Relaxed point defects in Lu3AlO6 (R-3)

Each is one defect in a periodic cell, named by the atoms that it adds and removes. Nearby atoms may have rearranged, and its site needn't be the most stable one. Unless it was free, the lattice is the bulk crystal's, which may come from another functional.

One O vacancy (Al8Lu24O47, charge -1, atomic moments summing to 0.5 μB), relaxed in r2SCAN:
79
Lattice="0 0 -10.4285 -9.06 5.2308 -3.4762 9.06 5.2308 -3.4762" pbc="T T T"
O 0.571 9.046 -16.247
Al -4.524 7.843 -15.637
Lu -1.396 8.698 -15.266
O 2.858 8.059 -14.629
Al 0.006 5.229 -13.892
O -5.206 4.175 -13.163
O -1.014 9.081 -13.177
O 7.543 5.455 -12.764
O 0.583 3.807 -12.727
O -1.524 5.446 -12.727
O 0.953 6.431 -12.741
Lu 5.381 5.745 -12.568
Lu -3.707 5.733 -12.534
Lu 2.322 8.143 -12.532
Al -4.546 2.625 -12.163
Lu -1.405 3.45 -11.774
Lu 2.253 4.89 -11.781
Lu -0.836 7.323 -11.782
Lu -6.888 4.953 -11.74
O -5.48 6.637 -11.582
O 3.603 6.613 -11.569
O -3.012 7.632 -11.581
O 5.55 3.952 -11.159
O 0.642 8.9 -11.151
O 2.886 2.831 -11.15
O -3.522 3.943 -11.14
O -1.008 3.898 -9.699
O 1.663 5.035 -9.715
O -0.655 6.772 -9.698
O -7.303 4.931 -9.631
O 0.952 1.239 -9.403
O -3.947 6.412 -9.278
O 5.1 6.423 -9.266
O 3.007 8.058 -9.275
Lu 2.264 2.945 -9.057
Lu -3.103 4.372 -9.057
Lu 5.938 4.394 -9.08
Lu 0.832 8.355 -9.077
Al -9.023 5.214 -8.737
Al -0.004 5.232 -8.691
Lu -5.924 6.072 -8.309
Lu 3.12 6.069 -8.312
Lu -2.296 7.521 -8.31
Lu -0.806 2.073 -8.207
O -3.011 2.381 -8.111
O -5.082 4.031 -8.085
O 3.958 4.044 -8.113
O -0.96 9.258 -8.125
O 0.66 3.741 -7.693
O -1.662 5.461 -7.673
O 7.405 5.468 -7.725
O 1.013 6.575 -7.678
Al 4.524 2.615 -6.955
Al -4.518 2.61 -6.948
O -5.542 6.512 -6.222
O 3.51 6.516 -6.233
O -2.866 7.632 -6.223
O 3.015 2.824 -5.799
O -3.597 3.836 -5.787
O 5.473 3.827 -5.808
Lu 0.784 3.104 -5.62
Lu -2.227 5.548 -5.589
Lu 6.806 5.57 -5.635
Lu 1.406 7.014 -5.595
Lu -2.295 2.311 -4.855
Lu -5.374 4.719 -4.821
Lu 3.673 4.706 -4.84
O -7.549 5.008 -4.674
O -0.958 4.038 -4.556
O 1.514 5.02 -4.632
O -0.571 6.666 -4.624
O 1.003 1.34 -4.221
O -3.879 6.299 -4.194
O 5.163 6.297 -4.212
O 3.891 4.15 -2.761
O -2.883 2.418 -2.743
Lu 1.405 1.78 -2.123
O -0.59 1.414 -1.219
Al -0.011 0.019 -0.031

One O vacancy (Al8Lu24O47, charge +1, atomic moments summing to 0.4 μB), loosely relaxed in r2SCAN:
79
Lattice="0 0 -10.4285 -9.06 5.2308 -3.4762 9.06 5.2308 -3.4762" pbc="T T T"
O 0.592 9.002 -16.197
Al 4.524 7.846 -15.632
Lu -1.41 8.678 -15.245
O 2.874 8.058 -14.626
O -5.184 4.16 -13.187
O 3.884 4.159 -13.17
O -1.015 9.134 -13.175
O 7.556 5.452 -12.81
O 0.558 3.777 -12.72
O -1.535 5.444 -12.749
O 0.942 6.43 -12.747
Lu -3.713 5.766 -12.557
Lu 5.366 5.747 -12.549
Lu 2.296 8.172 -12.543
Al 4.543 2.624 -12.165
Lu -1.439 3.511 -11.812
Lu -6.806 4.9 -11.761
Lu 2.234 4.906 -11.775
Lu -0.839 7.338 -11.788
O -5.486 6.642 -11.573
O 3.585 6.632 -11.576
O -3.014 7.637 -11.584
O 2.884 2.83 -11.151
O -3.531 3.969 -11.163
O 5.554 3.953 -11.158
O 0.645 8.915 -11.162
O -1.016 3.874 -9.732
O -7.399 5.018 -9.7
O 1.656 5.022 -9.696
O -0.649 6.784 -9.702
O 0.933 1.201 -9.336
O -3.946 6.429 -9.27
O 5.102 6.427 -9.268
O 2.996 8.072 -9.275
Lu 2.282 2.945 -9.073
Lu -3.126 4.384 -9.074
Lu 5.928 4.397 -9.074
Lu 0.833 8.356 -9.095
Al 0.001 5.227 -8.691
Lu -0.837 2.103 -8.309
Lu -5.933 6.075 -8.327
Lu 3.127 6.078 -8.306
Lu -2.291 7.515 -8.313
O -3.002 2.395 -8.101
O -5.101 4.044 -8.105
O 3.948 4.04 -8.11
O -0.938 9.321 -8.122
O 0.64 3.679 -7.681
O -1.659 5.437 -7.689
O 7.393 5.439 -7.671
O 1.008 6.566 -7.673
Al 4.528 2.623 -6.952
Al -4.529 2.616 -6.949
Al 0.048 10.346 -6.875
O -0.647 1.539 -6.226
O -5.557 6.524 -6.231
O 3.525 6.509 -6.22
O -2.859 7.637 -6.232
O 3.01 2.839 -5.801
O -3.588 3.83 -5.792
O 5.484 3.843 -5.807
Lu 0.835 3.12 -5.596
Lu 6.789 5.544 -5.611
Lu -2.234 5.556 -5.601
Lu 1.413 6.978 -5.586
Al 0.001 0.001 -5.212
Lu -2.285 2.287 -4.831
Lu -5.363 4.716 -4.837
Lu 3.691 4.709 -4.82
O -0.943 4.02 -4.623
O 1.524 5.002 -4.609
O -7.591 5.058 -4.646
O -0.577 6.656 -4.619
O 1.018 1.332 -4.193
O -3.885 6.305 -4.212
O 5.183 6.304 -4.202
Al 0.002 5.228 -3.478
O -2.839 2.395 -2.733
Lu 1.455 1.785 -2.134

One O vacancy (Al8Lu24O47), loosely relaxed in r2SCAN:
79
Lattice="0 0 -10.4285 -9.06 5.2308 -3.4762 9.06 5.2308 -3.4762" pbc="T T T"
O 0.574 9.035 -16.232
Lu -1.404 8.689 -15.259
O 2.872 8.055 -14.629
Al 0.001 5.233 -13.901
O -5.179 4.158 -13.181
O 3.882 4.156 -13.184
O -1.009 9.1 -13.17
O 0.579 3.804 -12.752
O -1.521 5.447 -12.748
O 7.539 5.453 -12.748
O 0.949 6.438 -12.748
Lu 5.366 5.74 -12.552
Lu -3.696 5.741 -12.55
Lu 2.297 8.165 -12.546
Al -4.529 2.616 -12.166
Al 0.013 10.423 -12.155
Lu -1.401 3.459 -11.779
Lu -6.824 4.905 -11.786
Lu 2.242 4.9 -11.784
Lu -0.836 7.322 -11.775
O -5.477 6.634 -11.584
O 3.587 6.632 -11.58
O -3.007 7.631 -11.582
O 2.864 2.822 -11.159
O -3.515 3.947 -11.15
O 5.542 3.945 -11.155
O 0.651 8.913 -11.141
Al -0.002 0.007 -10.429
O -1.008 3.896 -9.694
O -7.389 5 -9.698
O 1.66 5.018 -9.703
O -0.645 6.775 -9.695
O 0.941 1.212 -9.275
O -3.957 6.421 -9.276
O 5.103 6.426 -9.271
O 3.005 8.061 -9.277
Lu 2.286 2.94 -9.071
Lu -3.121 4.392 -9.069
Lu 5.936 4.395 -9.079
Lu 0.834 8.356 -9.059
Al 0.002 5.231 -8.685
Lu -0.836 2.11 -8.284
Lu -5.934 6.073 -8.322
Lu 3.127 6.071 -8.311
Lu -2.294 7.518 -8.308
O -3.008 2.397 -8.111
O -5.102 4.04 -8.108
O 3.957 4.04 -8.113
O -0.951 9.255 -8.105
O 0.656 3.684 -7.674
O -1.659 5.447 -7.677
O 7.408 5.464 -7.704
O 1.016 6.559 -7.673
Al -4.529 2.616 -6.952
Al 4.531 2.618 -6.958
O -5.55 6.514 -6.238
O 3.519 6.515 -6.23
O -2.869 7.635 -6.227
O 3.005 2.832 -5.808
O -3.589 3.833 -5.802
O 5.478 3.828 -5.805
Lu 0.817 3.128 -5.596
Lu -2.236 5.559 -5.598
Lu 6.821 5.56 -5.606
Lu 1.407 7.004 -5.595
Al -4.531 7.844 -5.217
Lu -2.297 2.302 -4.84
Lu -5.368 4.721 -4.835
Lu 3.695 4.717 -4.838
O -0.953 4.025 -4.617
O -7.541 5.018 -4.631
O 1.519 5.014 -4.632
O -0.573 6.657 -4.628
O 0.994 1.343 -4.232
O -3.887 6.302 -4.204
O 5.181 6.299 -4.206
O -2.864 2.406 -2.746
Lu 1.401 1.772 -2.13
O -0.576 1.425 -1.164

One O vacancy (Al18Lu54O107, charge +2), loosely relaxed in r2SCAN:
179
Lattice="4.53 -7.8462 10.4285 -9.06 0 10.4285 -4.53 -7.8462 -10.4285" pbc="T T T"
O -5.513 -9.144 -6.193
O -2.937 -8.089 -6.223
Al -4.448 -8.051 -5.066
O -3.627 -6.482 -4.358
O -6.11 -7.481 -4.323
O -3.861 -9.464 -4.133
O -1.537 -10.228 -2.354
O -8.099 -9.235 -2.368
O -3.968 -4.042 -2.368
Lu -3.151 -6.063 -2.173
Lu -6.782 -7.511 -2.132
Lu -3.708 -9.976 -2.048
Lu -1.429 -12.22 -1.47
Lu -6.838 -10.799 -1.363
Lu -9.898 -8.367 -1.371
Lu -0.855 -8.342 -1.387
Lu -2.293 -2.948 -1.371
Lu -5.935 -4.373 -1.331
O -5.503 -9.039 -1.177
O -12.081 -8.074 -1.176
O -3.032 -8.039 -1.186
O -5.122 -6.41 -1.184
O -0.938 -1.216 -1.174
O -0.602 -14.229 -1.028
O -1.697 -5.037 -0.764
O -3.521 -11.775 -0.721
O -8.401 -6.787 -0.735
Al -4.544 -7.829 -0.016
O -1.025 -11.693 0.6
O -7.397 -10.679 0.72
O -9.712 -8.926 0.714
O -0.652 -8.894 0.699
O -5.537 -3.944 0.728
O -2.857 -2.823 0.72
O -3.96 -9.276 1.11
O -6.053 -7.632 1.144
O -3.595 -6.635 1.138
Lu -3.15 -11.284 1.349
Lu -2.242 -4.906 1.337
Lu -8.225 -7.34 1.353
Lu -0.85 -13.505 1.676
Al -9.054 -10.474 1.73
Al -0.034 -10.412 1.702
Al -4.522 -2.625 1.744
Lu -5.939 -9.62 2.111
Lu -11.339 -8.209 2.121
Lu -2.302 -8.16 2.099
Lu -5.366 -5.747 2.125
Lu -1.394 -1.8 2.139
O -5.084 -11.661 2.31
O -0.953 -6.445 2.313
O -7.541 -5.45 2.319
O -0.578 -3.819 2.331
O -2.914 -13.3 2.366
O -10.006 -6.468 2.363
O -1.667 -10.249 2.714
O -8.046 -9.131 2.739
O -3.874 -4.167 2.744
O 0.508 -12.194 2.769
O -8.41 -12.011 2.75
O -10.71 -10.267 2.754
O 0.992 -9.168 2.756
O -6.179 -2.402 2.751
O -3.501 -1.297 2.774
Al -4.528 -13.073 3.478
Al -9.038 -5.227 3.476
Al -0.005 -5.246 3.47
O -5.544 -9.179 4.191
O -2.875 -8.061 4.184
O -5.179 -6.306 4.2
O -6.052 -12.86 4.632
O -3.614 -11.841 4.63
O 0.569 -6.669 4.625
O -8.489 -6.647 4.636
O -10.576 -4.993 4.618
O -1.523 -5.037 4.636
O -8.099 -4.016 4.623
O 0.945 -4.036 4.63
O -3.948 -14.485 4.65
Lu -8.226 -12.57 4.833
Lu 0.903 -12.467 4.845
Lu -11.278 -10.181 4.823
Lu -2.255 -10.117 4.796
Lu -7.651 -8.679 4.816
Lu 1.407 -8.677 4.826
Lu -3.697 -4.728 4.825
Lu -6.753 -2.282 4.826
Lu -3.13 -0.831 4.834
Al -4.535 -7.847 5.213
Lu -10.46 -7.007 5.542
Lu -5.953 -14.847 5.604
Lu -5.393 -10.956 5.607
Lu -1.41 -7.022 5.6
Lu -6.815 -5.558 5.599
Lu 2.237 -5.583 5.588
Lu -0.842 -3.19 5.616
Lu -9.856 -3.107 5.588
Lu -2.426 -13.313 5.71
O -0.956 -11.721 5.723
O -10.012 -11.688 5.816
O -7.556 -10.665 5.781
O 1.532 -10.674 5.79
O -0.579 -9.069 5.777
O -9.643 -9.03 5.768
O -5.469 -3.823 5.791
O -2.997 -2.824 5.783
O -5.098 -1.18 5.792
O -3.885 -9.393 6.223
O -6.192 -7.641 6.225
O -3.517 -6.522 6.223
Al -9.052 -10.446 6.938
Al -4.528 -2.62 6.939
Al -0.015 -10.451 6.952
O -10.123 -6.56 7.616
O -5.56 -14.396 7.69
O -2.926 -13.266 7.704
O -5.208 -11.53 7.695
O -1.015 -6.584 7.682
O 1.643 -5.466 7.666
O -7.41 -5.446 7.669
O -9.71 -3.69 7.661
O -0.653 -3.708 7.689
O -8.482 -11.887 8.089
O -1.533 -10.259 8.081
O -8.122 -9.253 8.103
O 0.941 -9.25 8.097
O -3.955 -4.043 8.094
O -6.043 -2.405 8.098
Lu -7.663 -13.919 8.331
Lu -3.714 -9.952 8.311
Lu -6.773 -7.522 8.303
Lu 2.289 -7.524 8.327
Lu -3.132 -6.083 8.307
Lu -8.216 -2.124 8.294
Al -4.564 -13.067 8.727
Al -0.016 -5.257 8.699
Al -9.072 -5.23 8.667
Lu -6.845 -10.79 9.1
Lu -0.841 -8.367 9.083
Lu -5.933 -4.398 9.067
O -5.495 -9.068 9.295
O -3.015 -8.075 9.28
O -5.11 -6.429 9.274
O -6.193 -12.871 9.74
O -3.523 -11.745 9.72
O -8.444 -6.768 9.679
O 0.646 -6.786 9.72
O -1.669 -5.029 9.702
O -8.058 -3.912 9.697
Al -4.534 -7.851 10.433
Al -9.038 -0.073 10.421
O -5.543 -3.956 11.149
O -7.434 -10.727 11.207
O -0.632 -8.923 11.166
O -8.072 -14.53 11.561
O -3.957 -9.273 11.594
O 3.015 -7.683 11.58
O -6.061 -7.639 11.583
O -3.582 -6.64 11.584
O -8.478 -1.457 11.583
Lu -6.747 -12.78 11.817
Lu -3.124 -11.297 11.797
Lu 0.84 -7.359 11.802
Lu -8.23 -7.33 11.765
Lu -2.237 -4.908 11.782
Lu -7.655 -3.484 11.777
Lu -5.935 -9.622 12.549
Lu -2.291 -8.172 12.552
Lu -5.363 -5.751 12.551
O -5.108 -11.657 12.757
O -0.917 -6.439 12.754
O -7.54 -5.462 12.753
O -5.546 -9.171 14.624
O -2.869 -8.048 14.632
O -5.177 -6.308 14.634
Al -4.528 -7.842 15.646
O -3.869 -9.388 16.648
O -6.189 -7.645 16.668
O -3.527 -6.516 16.676

One O vacancy (Al8Lu24O47, charge +2), loosely relaxed in HSE06:
79
Lattice="0 0 -10.4285 -9.06 5.2308 -3.4762 9.06 5.2308 -3.4762" pbc="T T T"
O 0.588 9.01 -16.252
Lu -1.395 8.668 -15.244
O 5.225 6.306 -14.603
O 2.885 8.054 -14.611
Al 0.006 5.249 -13.909
O -5.197 4.167 -13.184
O 3.894 4.169 -13.153
O -0.976 9.17 -13.14
O 0.565 3.809 -12.793
O -1.543 5.456 -12.812
O 7.552 5.404 -12.739
O 0.948 6.43 -12.739
Lu -3.725 5.761 -12.566
Lu 5.373 5.721 -12.507
Lu 2.321 8.133 -12.54
Al -4.547 2.631 -12.137
Al 0.09 10.264 -11.999
Lu -1.43 3.502 -11.846
Lu -6.818 4.885 -11.774
Lu 2.232 4.885 -11.764
Lu -0.842 7.283 -11.764
O 3.6 6.624 -11.553
O -2.999 7.634 -11.581
O -5.482 6.624 -11.54
O 2.84 2.806 -11.161
O -3.524 3.969 -11.157
O 5.562 3.932 -11.123
O 0.678 8.842 -11.081
O -1.026 3.984 -9.796
O -7.463 4.996 -9.683
O 1.639 4.967 -9.655
O -0.64 6.776 -9.686
O 0.977 1.173 -9.296
O -3.958 6.443 -9.261
O 5.125 6.432 -9.256
O 3.012 8.048 -9.253
Lu 2.317 2.915 -9.071
Lu -3.15 4.418 -9.071
Lu 5.942 4.395 -9.066
Lu 0.848 8.304 -9.002
Lu -0.854 2.189 -8.71
Al -0.019 5.248 -8.688
Lu -5.932 6.088 -8.346
Lu 3.136 6.056 -8.297
Lu -2.295 7.531 -8.306
O -2.927 2.398 -8.055
O -5.101 4.04 -8.117
O 3.965 4.032 -8.119
O -0.947 9.268 -8.131
O 7.492 5.605 -7.792
O 0.522 3.509 -7.652
O -1.663 5.444 -7.692
O 1.015 6.489 -7.644
Al 4.545 2.632 -6.953
Al 0.016 10.419 -6.965
Al -4.526 2.621 -6.938
O -5.602 6.533 -6.272
O 3.534 6.518 -6.215
O -2.869 7.642 -6.226
O 3.033 2.872 -5.79
O -3.617 3.86 -5.797
O 5.513 3.864 -5.836
Lu 0.921 3.25 -5.571
Lu -2.245 5.576 -5.614
Lu 6.839 5.579 -5.584
Lu 1.427 7.004 -5.585
Lu -5.399 4.746 -4.842
Lu 3.75 4.744 -4.808
Lu -2.434 2.385 -4.724
O -0.95 3.967 -4.694
O -7.574 5.03 -4.681
O 1.553 5.027 -4.617
O -0.561 6.636 -4.642
O 0.91 1.376 -4.348
O -3.917 6.311 -4.226
O -2.913 2.419 -2.73
Lu 1.381 1.79 -2.151
Al 4.519 2.616 -1.743
O -0.6 1.478 -1.068

One O vacancy (Al8Lu24O47, charge +1, atomic moments summing to 0.4 μB), loosely relaxed in HSE06:
79
Lattice="0 0 -10.4285 -9.06 5.2308 -3.4762 9.06 5.2308 -3.4762" pbc="T T T"
O 0.578 9.029 -16.241
Lu -1.398 8.688 -15.256
O 2.878 8.059 -14.622
Al -0.001 5.235 -13.905
O -5.187 4.164 -13.181
O 3.893 4.164 -13.174
O -0.986 9.144 -13.154
O 0.57 3.803 -12.769
O -1.531 5.441 -12.767
O 7.547 5.448 -12.737
O 0.949 6.432 -12.75
Lu -3.71 5.746 -12.556
Lu 5.369 5.737 -12.537
Lu 2.311 8.144 -12.546
Al -4.537 2.622 -12.159
Al 0.065 10.309 -12.047
Lu -1.414 3.465 -11.799
Lu -6.828 4.897 -11.784
Lu 2.239 4.89 -11.782
Lu -0.838 7.294 -11.772
O -5.482 6.628 -11.566
O 3.591 6.626 -11.568
O -3.001 7.631 -11.586
O 2.855 2.815 -11.166
O -3.516 3.952 -11.155
O 5.556 3.943 -11.143
O 0.668 8.861 -11.103
O -1.016 3.897 -9.715
O -7.441 4.997 -9.69
O 1.652 5 -9.692
O -0.644 6.765 -9.694
O 0.945 1.207 -9.275
O -3.959 6.429 -9.272
O 5.118 6.428 -9.26
O 3.01 8.055 -9.263
Lu 2.301 2.933 -9.078
Lu -3.138 4.399 -9.07
Lu 5.94 4.393 -9.075
Lu 0.84 8.326 -9.017
Al -0.003 5.234 -8.686
Lu -0.843 2.149 -8.401
Lu -5.932 6.079 -8.337
Lu 3.13 6.063 -8.307
Lu -2.295 7.521 -8.31
O -2.99 2.402 -8.089
O -5.108 4.041 -8.112
O 3.963 4.035 -8.12
O -0.954 9.259 -8.113
O 0.624 3.643 -7.669
O -1.663 5.44 -7.683
O 7.46 5.524 -7.746
O 1.016 6.53 -7.658
Al 4.536 2.622 -6.959
Al 0 10.46 -6.957
Al -4.531 2.618 -6.945
O -5.574 6.523 -6.26
O 3.521 6.516 -6.223
O -2.867 7.64 -6.228
O 3.013 2.849 -5.799
O -3.599 3.844 -5.798
O 5.494 3.841 -5.826
Lu 0.863 3.188 -5.591
Lu -2.243 5.572 -5.603
Lu 6.83 5.568 -5.603
Lu 1.413 7.005 -5.587
Lu -2.347 2.342 -4.796
Lu -5.381 4.734 -4.839
Lu 3.722 4.729 -4.83
O -0.948 4.01 -4.648
O -7.554 5.025 -4.648
O 1.531 5.014 -4.632
O -0.572 6.653 -4.629
O 0.944 1.345 -4.288
O -3.902 6.308 -4.213
O 5.201 6.303 -4.199
O -2.886 2.411 -2.755
Lu 1.391 1.778 -2.143
Al 4.526 2.616 -1.745
O -0.584 1.437 -1.149

One O vacancy (Al8Lu24O47), relaxed in HSE06:
79
Lattice="0 0 -10.4285 -9.06 5.2308 -3.4762 9.06 5.2308 -3.4762" pbc="T T T"
O 0.576 9.036 -16.234
Lu -1.401 8.692 -15.261
O 2.872 8.057 -14.628
Al -0.001 5.232 -13.902
O -5.177 4.16 -13.18
O 3.888 4.156 -13.183
O -1.005 9.101 -13.171
O 0.576 3.803 -12.752
O -1.524 5.443 -12.747
O 7.539 5.452 -12.749
O 0.95 6.436 -12.749
Lu -3.699 5.741 -12.547
Lu 5.367 5.74 -12.547
Lu 2.299 8.165 -12.543
Al -4.53 2.616 -12.165
Al 0.016 10.421 -12.156
Lu -1.405 3.456 -11.782
Lu -6.827 4.902 -11.786
Lu 2.242 4.894 -11.787
Lu -0.834 7.319 -11.78
O -5.478 6.633 -11.582
O 3.587 6.629 -11.578
O -3.007 7.632 -11.584
O 2.867 2.823 -11.157
O 5.546 3.942 -11.154
O -3.515 3.947 -11.15
O 0.646 8.913 -11.143
Al -0.003 0.008 -10.429
O -1.014 3.898 -9.696
O -7.389 4.999 -9.698
O 1.658 5.015 -9.705
O -0.644 6.776 -9.697
O 0.939 1.215 -9.275
O -3.955 6.424 -9.275
O 5.103 6.425 -9.269
O 3.005 8.06 -9.274
Lu 2.288 2.943 -9.068
Lu -3.125 4.393 -9.067
Lu 5.945 4.396 -9.08
Lu 0.833 8.355 -9.058
Al -0.001 5.23 -8.687
Lu -0.843 2.106 -8.296
Lu -5.933 6.073 -8.324
Lu 3.125 6.069 -8.312
Lu -2.293 7.52 -8.311
O -3.008 2.4 -8.111
O -5.104 4.04 -8.105
O 3.961 4.041 -8.116
O -0.951 9.256 -8.107
O 0.646 3.681 -7.674
O -1.66 5.448 -7.676
O 7.415 5.468 -7.704
O 1.015 6.556 -7.673
Al -4.53 2.615 -6.952
Al 4.532 2.619 -6.959
O -5.551 6.515 -6.238
O 3.516 6.515 -6.229
O -2.868 7.633 -6.228
O 3.007 2.832 -5.806
O -3.589 3.832 -5.801
O 5.479 3.831 -5.807
Lu 0.826 3.132 -5.593
Lu -2.236 5.56 -5.594
Lu 6.821 5.567 -5.602
Lu 1.406 7.006 -5.592
Al -4.529 7.844 -5.217
Lu -2.304 2.297 -4.839
Lu -5.367 4.722 -4.836
Lu 3.697 4.718 -4.837
O -0.952 4.021 -4.616
O -7.54 5.021 -4.633
O 1.52 5.016 -4.631
O -0.574 6.657 -4.63
O 0.993 1.342 -4.234
O -3.889 6.3 -4.203
O 5.177 6.299 -4.203
O -2.868 2.406 -2.748
Lu 1.404 1.775 -2.128
O -0.573 1.426 -1.165

One O vacancy (Al8Lu24O47, charge -1, atomic moments summing to 0.5 μB), loosely relaxed in HSE06:
79
Lattice="0 0 -10.4285 -9.06 5.2308 -3.4762 9.06 5.2308 -3.4762" pbc="T T T"
O 0.572 9.046 -16.247
Lu -1.393 8.702 -15.266
O 2.859 8.063 -14.629
Al 0.006 5.227 -13.892
O -5.204 4.175 -13.166
O -1.015 9.077 -13.177
O 7.543 5.458 -12.763
O 0.584 3.804 -12.727
O -1.525 5.444 -12.725
O 0.953 6.427 -12.741
Lu 5.382 5.742 -12.562
Lu -3.71 5.73 -12.534
Lu 2.318 8.145 -12.53
Al -4.547 2.626 -12.163
Lu -1.407 3.45 -11.775
Lu 2.258 4.885 -11.785
Lu -0.835 7.321 -11.784
Lu -6.89 4.954 -11.745
O -5.479 6.638 -11.583
O 3.603 6.613 -11.569
O -3.013 7.633 -11.583
O 5.553 3.947 -11.158
O 0.635 8.905 -11.152
O 2.889 2.829 -11.146
O -3.521 3.942 -11.137
O -1.012 3.891 -9.692
O 1.661 5.032 -9.717
O -0.654 6.774 -9.7
O -7.303 4.93 -9.637
O 0.949 1.241 -9.403
O -3.947 6.416 -9.278
O 5.1 6.423 -9.265
O 3.006 8.056 -9.275
Lu -3.105 4.379 -9.053
Lu 5.948 4.397 -9.08
Lu 0.827 8.356 -9.075
Lu 2.262 2.947 -9.048
Al -9.024 5.216 -8.748
Al -0.007 5.232 -8.693
Lu -5.926 6.07 -8.319
Lu 3.118 6.068 -8.314
Lu -2.296 7.519 -8.313
Lu -0.802 2.061 -8.19
O -3.01 2.384 -8.114
O -5.082 4.03 -8.085
O 3.962 4.045 -8.116
O -0.963 9.259 -8.123
O 0.653 3.743 -7.693
O -1.662 5.463 -7.67
O 7.409 5.473 -7.72
O 1.013 6.574 -7.677
Al 4.524 2.617 -6.957
Al -4.517 2.61 -6.948
O -5.542 6.513 -6.226
O 3.508 6.518 -6.234
O -2.864 7.629 -6.224
O 3.018 2.829 -5.797
O -3.597 3.837 -5.787
O 5.473 3.828 -5.809
Lu 0.786 3.098 -5.625
Lu -2.225 5.55 -5.586
Lu 6.801 5.574 -5.626
Lu 1.408 7.018 -5.591
Al -4.523 7.841 -5.21
Lu -2.297 2.31 -4.86
Lu -5.375 4.72 -4.825
Lu 3.677 4.713 -4.84
O -7.549 5.008 -4.674
O -0.954 4.035 -4.555
O 1.512 5.016 -4.636
O -0.57 6.664 -4.626
O 1.003 1.337 -4.222
O -3.881 6.295 -4.194
O 5.161 6.301 -4.207
O 3.897 4.149 -2.763
O -2.885 2.417 -2.745
Lu 1.409 1.776 -2.121
O -0.59 1.416 -1.217
Al -0.012 0.02 -0.029

One O vacancy (Al8Lu24O47, charge -2, atomic moments summing to 1 μB), relaxed in HSE06:
79
Lattice="0 0 -10.4285 -9.06 5.2308 -3.4762 9.06 5.2308 -3.4762" pbc="T T T"
O 0.57 9.056 -16.257
Lu -1.393 8.767 -15.242
O 5.152 6.317 -14.619
O 2.847 8.069 -14.63
Al 0.008 5.234 -13.894
O -5.21 4.18 -13.163
O 3.892 4.154 -13.183
O -0.967 8.986 -13.137
O 7.521 5.444 -12.905
O 0.586 3.809 -12.729
O -1.53 5.44 -12.733
O 0.956 6.417 -12.731
Lu -3.712 5.743 -12.532
Lu 5.401 5.743 -12.515
Lu 2.314 8.143 -12.523
Al -4.547 2.63 -12.16
Lu -1.406 3.449 -11.776
Lu 2.259 4.881 -11.779
Lu -0.836 7.302 -11.765
Lu -6.897 4.961 -11.744
O -5.485 6.644 -11.584
O 3.594 6.614 -11.554
O -3.01 7.641 -11.584
O 5.514 3.895 -11.164
O 2.869 2.817 -11.15
O -3.526 3.949 -11.145
O 0.659 8.893 -11.144
O -1.018 3.907 -9.708
O 1.658 5.033 -9.716
O -0.652 6.769 -9.677
O -7.293 4.926 -9.637
O 0.934 1.233 -9.4
O -3.942 6.425 -9.284
O 3.002 8.066 -9.266
O 5.056 6.45 -9.232
Lu -3.09 4.374 -9.055
Lu 5.985 4.44 -9.126
Lu 0.833 8.351 -9.08
Lu 2.236 2.946 -9.045
Al -9.034 5.22 -8.788
Al -0.017 5.218 -8.686
Lu -5.92 6.078 -8.328
Lu 3.116 6.06 -8.302
Lu -2.296 7.527 -8.305
O -0.947 9.255 -8.166
Lu -0.828 1.968 -8.12
O -3.034 2.419 -8.107
O -5.092 4.041 -8.08
O 3.964 4.047 -8.132
O 0.641 3.746 -7.69
O -1.67 5.468 -7.662
O 7.422 5.463 -7.706
O 1.01 6.572 -7.669
Al 4.534 2.64 -6.97
Al -4.527 2.623 -6.937
O -5.532 6.514 -6.233
O 3.505 6.522 -6.224
O -2.857 7.635 -6.222
O 3.027 2.845 -5.803
O -3.591 3.847 -5.784
O 5.471 3.84 -5.799
Lu 0.801 3.117 -5.625
Lu -2.22 5.566 -5.575
Lu 6.803 5.583 -5.622
Lu 1.396 7.027 -5.591
Al -4.525 7.835 -5.21
Lu -2.272 2.287 -4.898
Lu -5.37 4.718 -4.824
Lu 3.682 4.727 -4.825
O -7.542 5.016 -4.68
O -0.945 4.044 -4.561
O 1.52 5.037 -4.626
O -0.57 6.683 -4.619
O 1.023 1.35 -4.236
O -3.887 6.286 -4.194
O -2.887 2.418 -2.755
Lu 1.411 1.781 -2.142
O -0.573 1.424 -1.259
Al -0.011 0.027 -0.06
